Relaxed crystal structures

BaAgIn (P-6m2), relaxed in r2SCAN:
{"group": "P-6m2", "cell": {"a": 4.991, "c": 4.473}, "sites": [["Ba", "1b", 0, 0, 0.5], ["Ag", "1c", "1/3", "2/3", 0], ["In", "1e", "2/3", "1/3", 0]]}

BaAgSn (P63/mmc), relaxed in r2SCAN:
{"group": "P6_3/mmc", "cell": {"a": 5.106, "c": 16.367}, "sites": [["Ba", "2a", 0, 0, 0], ["Ba", "2b", 0, 0, 0.25], ["Ag", "4f", "1/3", "2/3", 0.6274], ["Sn", "4f", "1/3", "2/3", 0.1411]]}
